Relaxed point defects in Mg2InN (P63/mmc)

Each is one defect in a periodic cell, named by the atoms that it adds and removes. Nearby atoms may have rearranged, and its site needn't be the most stable one. Unless it was free, the lattice is the bulk crystal's, which may come from another functional.

O in place of one N atom (In18Mg36N17O), relaxed in r2SCAN:
72
Lattice="-9.6328 0 0 4.8164 -8.3422 0 0 0 15.2105" pbc="T T T"
N -3.223 -5.582 0
N 3.223 -5.582 0
N -4.816 -2.781 0.011
N -1.594 -2.761 0
N 1.594 -2.761 0
N -6.445 0 0
N -3.188 0 0
O 0 0 0
Mg 0 -7.41 1.033
Mg -4.816 -4.637 1.048
Mg -1.601 -4.637 1.033
Mg 1.601 -4.637 1.033
Mg -6.424 -1.852 1.048
Mg -3.209 -1.852 1.048
Mg -3.178 -7.396 1.072
Mg 3.178 -7.396 1.072
Mg 0 -1.892 1.072
In -4.816 -6.497 3.776
In -1.596 -6.483 3.801
In 1.596 -6.483 3.801
In -6.427 -3.711 3.797
In -3.206 -3.711 3.797
In 0 -3.718 3.801
In -8.035 -0.923 3.776
In -4.816 -0.921 3.797
In -1.598 -0.923 3.776
Mg -3.214 -7.417 6.573
Mg 0 -7.415 6.577
Mg 3.214 -7.417 6.573
Mg -4.816 -4.636 6.573
Mg -1.605 -4.635 6.577
Mg 1.605 -4.635 6.577
Mg -6.423 -1.853 6.573
Mg -3.21 -1.853 6.573
Mg 0 -1.851 6.573
N -3.212 -5.563 7.605
N 0 -5.561 7.609
N 3.212 -5.563 7.605
N -4.816 -2.781 7.602
N -1.605 -2.78 7.605
N 1.605 -2.78 7.605
N -6.423 0 7.605
N -3.21 0 7.605
N 0 0 7.605
Mg -4.816 -6.492 8.637
Mg -1.607 -6.489 8.637
Mg 1.607 -6.489 8.637
Mg -6.422 -3.708 8.633
Mg -3.211 -3.708 8.633
Mg 0 -3.706 8.637
Mg -8.03 -0.925 8.637
Mg -4.816 -0.927 8.633
Mg -1.603 -0.925 8.637
In -3.218 -7.42 11.434
In 0 -7.421 11.413
In 3.218 -7.42 11.434
In -4.816 -4.624 11.409
In -1.61 -4.632 11.413
In 1.61 -4.632 11.413
In -6.413 -1.859 11.409
In -3.22 -1.859 11.409
In 0 -1.845 11.434
Mg -4.816 -6.45 14.139
Mg -7.994 -0.946 14.139
Mg -1.639 -0.946 14.139
Mg -1.608 -6.49 14.163
Mg 1.608 -6.49 14.163
Mg -6.417 -3.705 14.177
Mg -3.215 -3.705 14.177
Mg 0 -3.705 14.163
Mg -4.816 -0.932 14.177
N 0 -5.561 15.2
